Relaxed crystal structures

CuPtSbS2 (Cmc21), relaxed in r2SCAN+rVV10:
{"group": "Cmc2_1", "cell": {"a": 3.877, "b": 16.043, "c": 6.078}, "sites": [["Cu", "4a", 0, 0.0513, 0], ["Pt", "4a", 0, 0.3307, 0.012], ["Sb", "4a", 0, 0.2677, 0.402], ["S", "4a", 0, 0.0791, 0.6332], ["S", "4a", 0, 0.3908, 0.6431]]}

CuPtSbS2 (Pnma), relaxed in r2SCAN+rVV10:
{"group": "Pnma", "cell": {"a": 6.088, "b": 3.927, "c": 16.138}, "sites": [["Cu", "4c", 0.2035, 0.25, 0.3025], ["Pt", "4c", 0.684, 0.75, 0.4162], ["Sb", "4c", 0.7112, 0.25, 0.5206], ["S", "4c", 0.5725, 0.25, 0.3274], ["S", "4c", 0.0579, 0.75, 0.3564]]}
